Relaxed structures: amorphous Zr oxynitride with 49% N

A learned potential made each cell by melting and quenching, and DFT then relaxed it at 0 K.

A cell of the glass, with its volume free (N30O31Zr38), relaxed in r2SCAN+rVV10:
99
Lattice="10.8988 0 0 0 10.8988 0 0 0 10.8988" pbc="T T T"
Zr 2.514 3.635 0.041
O 9.643 5.537 0.281
O 3.913 7.178 0.346
Zr 10.86 9.825 0.369
Zr 2.758 0.555 0.556
O 1.469 5.59 0.56
N 6.496 8.981 0.704
Zr 5.972 0.148 0.902
O 6.703 6.284 1.218
N 9.478 8.263 1.191
N 4.041 4.293 1.315
N 9.858 0.266 1.515
N 1.936 2.227 1.509
Zr 9.615 3.8 1.516
Zr 10.78 6.698 1.606
N 1.596 10.135 1.734
O 4.556 1.243 2.017
N 7.842 3.264 2.157
Zr 2.941 5.893 2.24
Zr 5.841 7.759 2.475
N 7.222 0.37 2.6
O 1.528 7.475 2.616
Zr 8.649 9.545 2.633
Zr 0.616 0.7 2.845
N 10.194 5.318 2.913
O 4.403 9.693 2.89
O 10.441 2.606 3.002
Zr 3.45 2.823 3.014
N 4.182 6.998 3.398
Zr 8.574 1.652 3.511
N 2.252 4.541 3.535
Zr 2.667 8.919 3.526
N 6.833 9.026 3.664
Zr 7.011 4.24 3.769
O 9.778 10.701 3.942
Zr 5.704 0.063 3.992
O 6.85 6.302 4.117
O 1.753 2.051 4.156
O 4.943 4.042 4.246
O 9.218 8.095 4.15
Zr 0.593 3.872 4.415
O 1.457 10.442 4.584
O 4.152 1.424 4.831
N 6.926 2.121 4.794
Zr 9.364 6.156 4.799
N 8.735 4.135 4.939
Zr 4.767 6.133 5.251
O 0.391 5.859 5.367
O 9.722 1.591 5.527
N 3.116 8.217 5.502
Zr 7.393 8.395 5.537
O 5.932 10.107 5.841
Zr 10.489 10.434 5.874
Zr 2.302 1.381 6.05
Zr 5.331 2.755 6.053
O 1.275 3.216 6.344
O 3.172 5.517 6.397
Zr 1.628 7.032 6.444
Zr 8.373 2.684 6.467
O 6.05 4.639 6.497
N 8.568 6.891 6.622
N 5.811 7.371 6.557
N 8.7 9.655 6.74
Zr 4.479 8.972 6.843
N 0.478 8.74 6.927
N 0.801 0.568 7.264
O 3.639 2.522 7.298
O 3.417 10.837 7.443
N 6.436 1.845 7.643
Zr 2.423 4.29 7.824
Zr 7.126 5.89 7.839
N 8.695 4.126 8.027
Zr 9.677 8.121 8.006
N 0.971 5.928 8.209
Zr 7.69 10.638 8.223
N 8.998 1.324 8.369
Zr 1.676 9.749 8.436
N 3.26 8.212 8.528
O 5.737 9.892 8.473
Zr 4.724 0.982 8.769
Zr 0.062 1.624 8.893
O 1.016 3.445 9.25
Zr 10.16 4.915 9.221
O 8.869 6.58 9.15
O 8.601 9.244 9.443
Zr 7.761 2.713 9.494
N 3.468 4.993 9.467
N 6.217 6.98 9.469
O 6.479 4.268 9.613
Zr 2.163 6.883 9.77
N 0.663 8.337 9.761
N 1.087 0.244 9.993
O 3.474 2.073 9.993
Zr 4.938 8.57 10.021
O 6.653 1.087 10.165
O 9.613 3.08 10.392
N 4.325 10.525 10.519
Zr 5.199 5.386 10.665
Zr 7.867 7.467 10.827

A cell of the glass, with its volume free (N30O31Zr38), relaxed in r2SCAN+rVV10:
99
Lattice="10.9772 0 0 0 10.9772 0 0 0 10.9772" pbc="T T T"
O 1.57 1.912 0.007
O 8.413 1.367 0.067
N 3.428 10.959 0.08
Zr 1.52 4.153 0.153
N 6.045 10.015 0.156
O 3.82 7.904 0.267
O 8.907 9.791 0.261
O 7.673 4.561 0.387
O 5.353 2.073 0.478
O 3.422 3.62 0.635
Zr 9.077 3.158 0.655
Zr 1.906 7.131 0.932
O 7.407 7.187 0.904
Zr 1.38 0.025 0.989
Zr 9.232 8.071 1.398
Zr 5.28 0.263 1.56
N 0.67 8.732 1.558
O 5.318 5.484 1.656
Zr 8.84 0.174 1.823
N 1.148 5.353 1.874
N 10.667 1.107 1.978
Zr 4.776 3.466 2.03
Zr 4.831 7.554 2.094
Zr 7.332 5.479 2.233
N 8.927 3.843 2.609
N 7.149 1.086 2.682
O 9.057 6.568 2.789
O 4.161 1.61 2.902
N 2.99 7.265 2.863
N 4.891 9.669 3.008
N 8.538 9.408 3.071
O 1.928 10.845 3.058
Zr 10.509 5.103 3.234
O 6.452 3.895 3.493
N 6.47 7.199 3.562
Zr 1.525 8.706 3.625
Zr 0.446 1.522 3.926
Zr 7.989 2.398 3.945
O 3.932 4.233 3.854
N 0.528 3.542 4.18
O 0.692 6.787 4.279
Zr 6.361 9.193 4.285
Zr 3.635 0.307 4.407
Zr 2.374 5.378 4.382
N 9.594 1.104 4.815
Zr 9.288 9.881 4.883
Zr 7.767 6.503 5.189
N 0.195 9.292 5.18
O 2.716 9.484 5.228
N 9.615 5.487 5.295
Zr 5.456 3.766 5.359
O 1.924 1.045 5.475
O 5.023 10.36 5.644
O 4.425 1.916 5.687
O 2.882 6.746 5.82
N 7.094 2.433 5.913
O 7.564 10.51 6.017
Zr 10.727 7.331 6.115
N 8.761 8.087 6.079
N 1.971 4.177 6.177
N 5.885 7.789 6.172
Zr 10.858 4.122 6.252
N 6.824 5.061 6.311
Zr 3.899 8.388 6.519
Zr 5.819 0.884 7.045
Zr 8.965 1.122 6.959
O 4.332 4.43 7.029
Zr 1.416 10.356 6.976
Zr 2.907 2.549 7.089
N 0.407 5.836 7.469
Zr 7.147 8.819 7.502
N 9.876 2.861 7.587
O 10.584 0.191 7.713
Zr 5.576 6.044 7.706
Zr 7.708 3.703 7.799
O 0.34 8.614 7.865
Zr 2.433 5.441 7.959
O 3.033 9.536 7.973
N 1.977 1.034 8.151
O 3.828 6.998 8.189
N 7.433 1.595 8.345
O 4.579 1.893 8.361
N 5.835 10.224 8.414
O 8.778 5.309 8.581
O 8.581 9.919 8.615
N 6.565 7.483 8.911
N 2.307 3.516 8.969
O 6.379 4.719 9.04
Zr 0.437 1.787 9.125
Zr 10.615 5.75 9.372
Zr 10.253 9.242 9.457
Zr 7.342 0.02 9.84
Zr 4.444 9.464 9.935
Zr 7.609 6.243 10.039
N 1.616 5.981 10.099
Zr 3.607 1.99 10.166
O 0.302 10.789 10.219
N 9.675 7.349 10.327
N 10.553 3.787 10.397

A cell of the glass, with its volume free (N30O31Zr38), relaxed in r2SCAN+rVV10:
99
Lattice="10.9106 0 0 0 10.9106 0 0 0 10.9106" pbc="T T T"
O 10.536 0.344 0.358
N 0.254 8.517 0.468
Zr 3.376 10.668 0.474
Zr 0.92 2.123 0.578
N 8.369 7.942 0.575
Zr 10.069 6.686 0.846
N 5.649 8.603 0.758
N 7.931 10.707 0.751
N 5.104 0.839 1.157
O 8.447 5.29 1.235
Zr 6.858 6.808 1.419
Zr 2.103 7.794 1.376
O 2.371 1.143 1.755
Zr 7.847 3.483 1.816
N 3.575 3.795 1.846
Zr 9.584 9.659 1.77
O 0.818 6.156 1.903
O 0.578 3.335 2.148
O 2.777 9.543 2.185
Zr 6.364 10.244 2.328
Zr 4.755 2.224 2.638
O 6.159 3.935 2.759
Zr 2.201 5.002 2.828
O 9.796 7.802 2.895
O 9.001 2.291 2.961
N 3.203 6.817 3.02
O 10.805 10.784 2.971
N 6.941 6.848 3.421
Zr 1.766 0.101 3.473
N 8.123 9.812 3.478
N 6.391 1.115 3.573
O 4.989 9.672 3.809
Zr 10.739 2.977 4.054
O 3.682 1.37 4.17
Zr 8.264 0.805 4.363
Zr 8.487 7.842 4.431
Zr 3.663 8.19 4.439
Zr 5.968 5.359 4.558
N 1.511 4.276 4.651
O 9.749 4.672 4.697
O 2.049 9.523 4.818
N 1.111 1.501 4.896
Zr 5.179 0.278 5.342
O 6.713 3.501 5.373
Zr 2.691 2.702 5.626
N 4.198 4.271 5.634
N 4.957 6.975 5.62
N 9.484 2.099 5.767
O 2.076 7.15 5.774
Zr 0.393 5.63 5.901
O 7.452 5.92 5.915
N 10.136 7.349 6.021
O 7.105 0.397 6.072
O 10.058 10.222 6.087
Zr 8.547 3.894 6.252
O 7.549 8.653 6.26
Zr 0.704 8.815 6.331
O 4.534 9.601 6.391
Zr 0.211 1.089 6.756
N 4.23 1.68 6.832
Zr 3.516 5.902 6.777
Zr 5.471 3.324 7.04
Zr 6.383 7.27 7.146
N 9.996 4.848 7.41
Zr 8.356 10.297 7.425
N 1.497 2.578 7.475
N 1.791 10.492 7.677
N 1.715 5.439 7.806
O 7.383 3.399 7.941
O 5.283 5.33 7.937
Zr 9.585 6.884 8.212
Zr 3.593 9.631 8.167
O 3.517 7.461 8.264
N 0.37 8.298 8.36
O 10.043 0.333 8.584
Zr 3.043 1.809 8.71
O 7.672 6.2 8.692
O 8.577 8.72 8.691
Zr 0.373 4.112 8.807
O 5.811 8.429 8.841
N 7.378 0.287 9.064
Zr 1.638 6.944 9.283
N 4.326 0.2 9.431
N 4.85 3.077 9.386
Zr 6.775 4.565 9.546
Zr 0.63 9.948 9.694
N 10.692 5.929 9.843
O 1.892 0.713 10.198
Zr 8.913 1.181 10.237
Zr 5.882 1.363 10.168
O 10.342 2.775 10.174
O 2.087 3.296 10.169
Zr 4.587 7.479 10.253
N 2.736 8.924 10.285
Zr 7.282 9.218 10.263
N 7.461 2.804 10.83
Zr 3.795 4.419 10.883
N 5.612 5.699 10.9
N 2.875 6.28 10.905

A cell of the glass, with its volume free (N30O31Zr38), relaxed in r2SCAN+rVV10:
99
Lattice="10.9321 0 0 0 10.9321 0 0 0 10.9321" pbc="T T T"
O 1.047 5.111 0.319
N 3.725 6.374 0.342
Zr 10.753 1.09 0.475
Zr 10.222 6.484 0.45
N 1.225 7.874 0.611
Zr 5.525 10.11 0.711
N 8.981 8.137 0.793
Zr 5.378 3.13 0.905
O 5.966 7.925 0.879
O 4.936 1.135 1.009
O 3.332 3.539 0.989
O 8.907 4.95 1.107
O 0.498 2.655 1.49
O 0.889 10.669 1.616
Zr 1.91 6.237 1.754
Zr 2.351 9.332 1.86
O 7.164 2.702 2.014
O 9.579 0.553 2.174
Zr 4.893 6.721 2.175
N 6.858 10.555 2.334
O 5.597 4.757 2.494
Zr 7.817 8.588 2.502
N 4.227 9.818 2.472
Zr 1.902 2.957 2.806
Zr 7.777 4.556 2.897
N 3.105 7.457 3.007
Zr 4.92 0.635 3.249
Zr 7.994 1.192 3.157
N 0.333 6.489 3.179
O 2.85 4.852 3.254
N 7.877 6.559 3.338
O 3.931 2.443 3.365
Zr 10.832 10.484 3.57
O 5.83 8.073 3.653
O 1.861 9.642 3.83
N 9.229 9.005 3.984
N 1.15 1.323 4.065
O 0.774 3.954 4.226
O 8.859 3.406 4.266
O 6.423 1.4 4.495
Zr 4.599 4.115 4.54
Zr 9.723 7.029 4.455
Zr 3.981 8.756 4.484
O 9.392 0.825 4.748
Zr 1.86 6.185 4.707
O 6.614 4.52 4.827
N 4.404 6.1 5.086
Zr 6.441 6.699 5.111
N 4.16 10.812 5.073
Zr 10.718 2.575 5.181
Zr 2.069 0.277 5.563
O 2.566 8 5.914
N 0.343 10.064 5.885
N 8.244 6.19 6.073
N 0.1 6.787 6.1
Zr 5.564 1.031 6.363
N 4.662 3.019 6.379
Zr 8.104 4.028 6.364
N 2.3 5.021 6.427
Zr 9.128 10.383 6.416
O 5.455 8.025 6.461
N 1.449 1.88 6.775
N 10.069 3.765 6.903
N 7.104 10.617 7.069
Zr 3.717 6.66 7.182
Zr 0.719 8.572 7.226
Zr 2.874 3.245 7.349
O 7.039 2.414 7.378
N 9.518 0.923 7.641
Zr 0.545 5.381 7.578
N 4.418 0.082 7.904
Zr 8.603 6.813 7.975
N 9.572 8.713 8.014
Zr 5.75 9.45 8.122
O 7.49 4.801 8.258
Zr 0.014 2.157 8.398
N 1.77 6.873 8.447
Zr 5.628 3.511 8.616
N 4.379 5.255 8.615
O 1.894 9.646 8.608
O 1.375 3.889 8.805
O 4.334 7.968 8.858
Zr 7.87 0.993 8.953
O 7.078 7.633 9.045
N 3.821 2.674 9.311
Zr 3.01 0.483 9.439
N 9.697 5.848 9.491
N 1.131 1.166 9.831
O 9.471 2.581 9.927
Zr 2.472 8.1 9.883
N 6.732 10.208 9.885
O 6.782 2.419 10.021
Zr 5.452 6.5 10.01
Zr 8.573 9.112 9.995
Zr 8.309 4.233 10.19
Zr 2.79 4.474 10.229
O 9.252 0.016 10.29
N 6.234 4.715 10.678
O 3.446 9.91 10.836

A cell of the glass, with its volume free (N30O31Zr38), relaxed in r2SCAN+rVV10:
99
Lattice="10.7851 0 0 0 10.7851 0 0 0 10.7851" pbc="T T T"
N 3.815 8.633 0.242
Zr 7.985 1.788 0.371
Zr 10.499 4.704 0.466
O 3.944 0.483 0.614
Zr 5.914 4.215 0.772
Zr 8.388 7.177 0.913
N 1.173 8.998 0.914
Zr 2.823 4.535 1.056
O 4.461 5.897 1.159
O 6.353 8.167 1.223
O 9.866 0.83 1.546
N 6.715 0.391 1.62
Zr 2.513 7.583 1.606
O 2.07 2.496 1.674
N 9.313 8.91 1.69
N 7.096 5.717 1.82
N 7.39 3.079 1.919
Zr 5.008 9.833 1.923
O 4.557 3.116 2.121
O 9.756 5.955 2.216
O 10.246 3.567 2.282
N 2.018 5.61 2.66
Zr 0.353 9.455 2.734
Zr 8.146 10.235 2.83
Zr 8.227 4.542 3.128
Zr 6.027 7.018 3.068
Zr 6.136 1.991 3.174
N 4.005 8.198 3.151
O 1.682 0.254 3.316
Zr 10.687 1.776 3.263
Zr 3.152 1.884 3.296
N 4.534 0.26 3.627
Zr 0.367 4.972 3.733
O 1.41 8.098 3.743
N 6.857 8.917 3.881
O 1.463 2.857 4.126
O 4.91 5.594 4.118
N 9.895 10.721 4.094
O 7.525 6.175 4.294
Zr 3.113 6.344 4.32
N 7.353 0.949 4.428
O 6.875 3.555 4.525
O 4.182 2.97 4.747
Zr 3.058 9.612 4.7
N 9.655 3.475 4.84
O 10.128 6.264 5.123
Zr 6.316 10.215 5.344
N 1.64 5.239 5.419
Zr 5.42 4.398 5.914
N 3.038 7.689 5.884
Zr 8.047 2.438 5.959
Zr 7.976 7.088 6.011
O 2.554 1.097 6.057
Zr 2.427 3.188 6.057
Zr 0.882 7.408 6.107
O 1.232 9.601 6.057
Zr 9.934 10.274 6.109
O 4.479 9.807 6.157
O 5.867 6.353 6.522
Zr 10.332 4.611 6.644
N 9.581 8.36 6.649
O 8.048 0.25 6.803
O 6.819 8.755 6.829
N 6.572 3.283 7.224
Zr 4.658 7.848 7.189
N 3.889 3.984 7.323
O 10.754 0.821 7.365
N 8.636 5.837 7.465
N 9.197 3.161 7.618
N 1.111 3.476 7.611
Zr 1.853 0.13 7.657
N 0.848 6.433 7.964
O 3.07 9.367 8.383
Zr 7.482 9.973 8.543
Zr 5.133 2.63 8.648
Zr 9.763 7.293 8.619
N 3.772 6.727 8.741
O 3.466 1.163 8.769
Zr 2.445 4.844 8.76
O 6.01 0.514 8.889
Zr 10.591 2.376 8.928
Zr 8.001 4.339 8.966
N 0.315 8.989 9.004
O 5.762 8.716 9.091
Zr 1.989 7.886 9.505
O 8.847 0.472 9.643
O 1.022 0.765 9.749
Zr 4.392 10.214 9.658
O 8.509 8.629 9.815
O 6.504 5.617 9.948
N 6.656 2.93 10.052
N 3.934 3.629 10.167
N 9.313 6.024 10.225
N 9.315 3.283 10.336
N 1.279 3.631 10.258
Zr 5.119 7.079 10.297
Zr 2.539 1.878 10.585
Zr 10.245 9.914 10.586
N 1.921 6.169 10.775

A cell of the glass, with its volume free (N30O31Zr38), relaxed in r2SCAN+rVV10:
99
Lattice="10.9268 0 0 0 10.9268 0 0 0 10.9268" pbc="T T T"
Zr 2.926 3.328 0.346
Zr 0.952 6.571 0.293
Zr 9.8 9.75 0.303
N 5.631 6.936 0.57
O 0.81 10.839 0.728
N 4.154 9.73 0.752
O 9.132 0.766 0.889
N 6.973 3.09 0.982
N 2.807 7.172 0.998
N 0.128 8.294 1.119
N 4.329 4.507 1.246
Zr 6.334 8.992 1.212
Zr 2.134 9.252 1.248
Zr 0.004 1.77 1.315
N 8.404 8.764 1.424
N 3.995 1.631 1.453
Zr 8.554 4.367 1.725
O 10.635 5.753 1.846
O 1.715 3.276 2.085
Zr 4.255 6.407 2.141
O 6.238 10.686 2.367
Zr 6.752 1.756 2.582
O 10.112 3.262 2.574
O 8.071 6.148 2.626
Zr 9.665 7.609 2.694
Zr 4.165 0.022 2.833
O 5.478 8.042 2.938
O 10.865 0.929 3.19
N 2.558 9.639 3.178
Zr 3.458 3.112 3.283
N 7.796 3.318 3.49
Zr 0.409 4.748 3.632
O 5.324 2.237 3.867
O 4.83 4.857 3.947
O 3.22 6.948 3.987
Zr 6.849 7.04 4.105
O 7.869 0.681 4.268
N 2.875 1.306 4.255
Zr 9.431 2.094 4.325
N 8.217 8.437 4.332
O 10.863 9.072 4.313
Zr 1.224 10.755 4.424
N 2.195 4.237 4.653
N 10.194 6.293 4.688
N 5.001 10.364 4.74
Zr 6.396 3.727 5.035
Zr 3.805 8.634 5.037
N 10.534 3.63 5.1
Zr 7.096 9.991 5.251
O 7.329 5.538 5.373
Zr 3.509 5.589 5.495
O 10.851 1.035 5.748
N 5.73 7.869 5.777
Zr 9.871 8.185 5.779
Zr 3.989 0.761 5.936
N 2.569 10.06 6.087
N 8.106 3.048 6.196
Zr 9.261 4.959 6.177
Zr 1.143 3.254 6.418
O 5.218 2.494 6.525
O 5.195 4.973 6.562
O 2.974 7.255 6.666
N 8.675 9.768 6.775
O 6.182 0.026 7.151
O 2.62 1.917 7.176
O 0.423 7.877 7.209
O 2.646 4.629 7.29
Zr 6.223 6.631 7.338
Zr 10.026 0.36 7.487
Zr 7.032 1.988 7.522
N 0.003 4.692 7.495
N 8.278 6.456 7.65
Zr 1.401 6.251 8.031
Zr 1.978 9.199 7.969
O 0.201 2.245 8.154
Zr 4.426 3.682 8.18
Zr 7.264 9.924 8.613
N 0.557 10.482 8.62
N 8.451 0.956 8.669
O 5.931 8.231 8.799
Zr 1.878 1.218 8.956
N 6.414 3.099 9.129
N 4.836 5.581 9.136
O 3.276 10.556 9.056
N 2.172 7.635 9.412
Zr 10.874 3.902 9.5
N 3.671 2.34 9.63
N 10.572 6.082 9.645
Zr 8.759 6.845 9.582
O 8.873 8.926 9.571
Zr 4.273 7.405 10.011
O 1.742 4.749 10.124
N 6.573 10.88 10.425
Zr 7.808 1.816 10.46
Zr 4.557 0.52 10.584
O 1.086 2.309 10.55
Zr 5.974 4.78 10.792
O 7.925 5.462 10.834
O 9.561 3.19 10.913
